Relaxed structures: Cc Cu2GeS3(010) on F-43m ZnTe(110)

2 cells of Cu2GeS3(010) on 3 of ZnTe(110), with [101] along [1-1-2]; the film is strained by +1.0% and +0.1% in the plane and −0.5% along its normal. The learned potential PET-MAD placed the film on the substrate, for up to three pairs of terminations. DFT then relaxed up to 6 Å on each side of the interface, with the rest of the substrate held and the rest of the film rigid, and the same atoms of each slab alone.

The interface (32 Cu, 16 Ge, 48 S, 27 Te and 27 Zn atoms), relaxed in r2SCAN+rVV10:
150
Lattice="4.303 6.0853 0 -8.606 6.0853 0 0 0 53.76" pbc="T T F"
Te -2.155 4.4 6.784
Te 2.148 4.4 6.784
Te -2.155 10.485 6.784
Zn -4.308 5.62 7.512
Zn -0.005 5.62 7.512
Zn -4.308 11.705 7.512
Zn -2.153 3.059 9.045
Zn 2.15 3.059 9.045
Zn -2.153 9.144 9.045
Te -0.003 1.528 9.149
Te -4.306 7.613 9.149
Te -0.003 7.614 9.149
Te -2.151 4.547 11.253
Te 2.152 4.547 11.253
Zn -4.302 6.075 11.296
Zn 0.001 6.075 11.296
Te -2.151 10.633 11.253
Zn -4.302 12.16 11.296
Te 0 1.521 13.419
Zn -2.151 3.043 13.419
Zn 2.151 3.043 13.419
Te -4.303 7.607 13.419
Te 0 7.607 13.419
Zn -2.151 9.128 13.419
Zn 0 0 15.57
Te -6.454 4.564 15.57
Te -2.151 4.564 15.57
Te 2.151 4.564 15.57
Zn -4.303 6.085 15.57
Zn 0 6.085 15.57
Te 0 1.521 17.722
Zn -2.151 3.043 17.722
Zn 2.151 3.043 17.722
Te -4.303 7.607 17.722
Te 0 7.607 17.722
Zn -2.151 9.128 17.722
Zn 0.002 0.016 19.869
Te -2.176 4.538 19.872
Te -6.456 4.58 19.884
Te 2.159 4.587 19.853
Zn -4.294 6.097 19.879
Zn -0.028 6.057 19.852
Zn -2.14 9.04 21.945
Te 0.049 1.588 21.965
Zn -2.199 2.996 22.01
Te -0.045 7.538 22.012
Te -4.337 7.641 22.019
Zn 2.156 3.136 22.055
Te 2.153 4.84 24.034
Te -6.446 4.629 24.065
Zn -4.157 6.05 24.079
Zn 0.069 0.221 24.194
Te -2.286 4.268 24.245
Zn -0.307 5.999 24.171
Ge -1.458 7.336 26.101
S -3.766 6.944 26.257
Ge 0.257 1.334 26.381
S -1.566 9.776 26.355
S 0.269 3.566 26.527
Cu 2.223 4.618 26.599
Cu -3.864 4.681 26.653
S 2.394 6.868 26.68
Cu -5.003 7.542 28.12
Cu -2.781 10.543 28.131
S -7.111 6.719 28.164
S -0.76 6.8 28.216
S -4.968 9.816 28.207
S -2.763 3.743 28.337
Cu -0.642 4.54 28.317
Cu 1.315 7.594 28.462
Cu 0.494 1.439 30.028
Ge 2.54 4.386 30.03
S 0.434 3.712 30.135
Ge -3.962 4.425 30.072
S 2.624 6.743 30.145
S -3.894 6.77 30.066
Cu -1.748 7.564 30.098
S -1.778 9.831 30.063
S -2.784 3.696 31.948
S -4.936 9.782 31.948
Cu -0.624 4.501 31.968
S -7.123 6.784 31.963
S -0.669 6.785 31.963
Ge -5.015 7.434 31.997
Ge 1.439 7.434 31.997
Cu -2.775 10.586 31.968
Cu 0.415 1.464 33.822
S 0.417 3.735 33.837
Cu -3.891 4.507 33.787
Cu 2.563 4.507 33.787
S -3.882 6.777 33.775
S 2.572 6.777 33.775
Cu -1.736 7.549 33.822
S -1.735 9.82 33.837
S -2.822 3.741 35.646
Ge -0.715 4.394 35.615
Cu -4.929 7.544 35.641
Cu 1.525 7.545 35.641
S -4.974 9.827 35.646
Ge -2.866 10.479 35.615
S -7.087 6.74 35.663
S -0.632 6.74 35.663
S 0.443 3.696 37.505
Cu -3.851 4.501 37.525
Cu 2.603 4.501 37.525
S -3.896 6.784 37.521
S 2.558 6.784 37.521
S -1.709 9.782 37.505
Ge 0.364 1.348 37.554
Ge -1.788 7.434 37.554
Cu -0.664 4.507 39.344
S -7.109 6.777 39.332
S -0.655 6.777 39.332
Cu -2.816 10.592 39.344
S -2.81 3.735 39.394
Cu -4.963 7.549 39.379
Cu 1.491 7.549 39.379
S -4.962 9.82 39.394
Cu 0.45 1.459 41.198
S 0.405 3.741 41.203
Ge -3.942 4.394 41.172
Ge 2.513 4.394 41.172
S -3.86 6.74 41.22
S 2.595 6.74 41.22
Cu -1.702 7.545 41.198
S -1.747 9.827 41.203
S -2.793 3.69 43.065
Cu -0.628 4.507 43.086
S -7.127 6.796 43.079
S -0.673 6.796 43.079
Ge -5.006 7.422 43.113
Ge 1.449 7.422 43.113
S -4.944 9.775 43.065
Cu -2.779 10.592 43.086
Cu -3.887 4.458 44.95
Cu 2.567 4.458 44.95
S -3.869 6.765 44.883
S 2.585 6.765 44.883
Cu 0.482 1.4 45.027
S 0.396 3.706 44.98
Cu -1.669 7.486 45.027
S -1.755 9.791 44.98
Cu -5.339 7.793 46.225
Cu 1.116 7.793 46.225
Ge -0.984 4.737 46.324
Ge -3.135 10.823 46.324
S -2.846 3.808 46.91
S -4.998 9.894 46.91
S -7.166 6.769 47.004
S -0.712 6.769 47.004

The strained slab of Cc Cu2GeS3(010) alone (32 Cu, 16 Ge and 48 S atoms), relaxed in r2SCAN+rVV10:
96
Lattice="4.303 6.0853 0 -8.606 6.0853 0 0 0 34.56" pbc="T T F"
S 0.346 3.761 6.871
S -3.959 6.863 6.949
S 2.496 6.862 6.949
S -1.805 9.846 6.87
Ge 0.048 1.727 7.579
Cu -4.284 4.773 7.612
Cu 2.171 4.773 7.612
Ge -2.103 7.813 7.579
Cu -0.635 4.457 8.82
Cu -2.787 10.541 8.819
S -7.146 6.762 8.89
S -0.691 6.762 8.89
Cu -4.989 7.544 8.887
Cu 1.466 7.545 8.886
S -2.824 3.752 8.98
S -4.975 9.837 8.98
Cu 0.423 1.489 10.769
S 0.37 3.772 10.781
Ge -3.962 4.401 10.757
Ge 2.492 4.401 10.757
S -3.891 6.755 10.793
S 2.564 6.755 10.793
Cu -1.728 7.574 10.769
S -1.782 9.857 10.781
S -2.809 3.719 12.644
S -4.961 9.804 12.644
Cu -0.648 4.523 12.664
S -7.148 6.807 12.66
S -0.694 6.807 12.66
Ge -5.04 7.456 12.694
Ge 1.415 7.456 12.694
Cu -2.8 10.609 12.664
Cu 0.391 1.486 14.518
S 0.392 3.757 14.533
Cu -3.916 4.53 14.483
Cu 2.539 4.53 14.483
S -3.907 6.799 14.471
S 2.548 6.799 14.471
Cu -1.761 7.572 14.518
S -1.759 9.842 14.533
S -2.847 3.764 16.342
Ge -0.739 4.416 16.311
Cu -4.954 7.567 16.337
Cu 1.501 7.567 16.337
S -4.998 9.849 16.342
Ge -2.891 10.502 16.311
S -7.111 6.763 16.36
S -0.657 6.763 16.36
S 0.418 3.719 18.202
Cu -3.876 4.523 18.221
Cu 2.579 4.523 18.221
S -3.921 6.807 18.217
S 2.534 6.807 18.217
S -1.733 9.804 18.202
Ge 0.339 1.371 18.251
Ge -1.812 7.456 18.251
Cu -0.689 4.53 20.041
S -7.134 6.799 20.029
S -0.68 6.799 20.029
Cu -2.84 10.615 20.041
S -2.835 3.757 20.091
Cu -4.988 7.572 20.076
Cu 1.466 7.572 20.076
S -4.987 9.842 20.091
Cu 0.425 1.482 21.894
S 0.38 3.764 21.9
Ge -3.967 4.416 21.869
Ge 2.488 4.416 21.869
S -3.884 6.763 21.917
S 2.57 6.763 21.917
Cu -1.727 7.567 21.894
S -1.771 9.849 21.9
S -2.817 3.712 23.761
Cu -0.652 4.529 23.782
S -7.152 6.818 23.776
S -0.698 6.818 23.776
Ge -5.03 7.445 23.81
Ge 1.424 7.445 23.81
S -4.969 9.798 23.761
Cu -2.804 10.615 23.782
Cu -3.912 4.481 25.646
Cu 2.542 4.481 25.646
S -3.894 6.787 25.58
S 2.56 6.787 25.58
Cu 0.458 1.423 25.723
S 0.371 3.728 25.676
Cu -1.694 7.508 25.723
S -1.78 9.814 25.676
Cu -5.363 7.816 26.922
Cu 1.091 7.816 26.922
Ge -1.008 4.76 27.02
Ge -3.16 10.845 27.02
S -2.871 3.831 27.607
S -5.023 9.916 27.607
S -7.191 6.792 27.7
S -0.736 6.792 27.7
